Relaxed crystal structures

DyICl2 (C2/m), relaxed in rev-vdW-DF2:
{"group": "C2/m", "cell": {"a": 6.718, "b": 12.862, "c": 6.444, "beta": 100.88}, "sites": [["Dy", "4g", 0, 0.1683, 0], ["I", "4i", 0.2228, 0, 0.2785], ["Cl", "8j", 0.2796, 0.1888, 0.7652]]}

Ho2CCl2 (R-3m), relaxed in rev-vdW-DF2:
{"group": "R-3m", "cell": {"a": 3.662, "c": 27.385}, "sites": [["Ho", "6c", 0, 0, 0.382], ["C", "3a", 0, 0, 0], ["Cl", "6c", 0, 0, 0.2213]]}

Cs2ZrCl4F2 (C2/m), relaxed in rev-vdW-DF2:
{"group": "C2/m", "cell": {"a": 9.945, "b": 10.343, "c": 7.171, "beta": 134.36}, "sites": [["Cs", "4g", 0, 0.2181, 0], ["Zr", "2c", 0, 0, 0.5], ["Cl", "4h", 0, 0.242, 0.5], ["Cl", "4i", 0.2873, 0, 0.9786], ["F", "4i", 0.1515, 0, 0.4131]]}

Ho2CCl2 (P-3m1), relaxed in rev-vdW-DF2:
{"group": "P-3m1", "cell": {"a": 3.663, "c": 9.156}, "sites": [["C", "1a", 0, 0, 0], ["Ho", "2d", "1/3", "2/3", 0.1455], ["Cl", "2d", "1/3", "2/3", 0.6648]]}
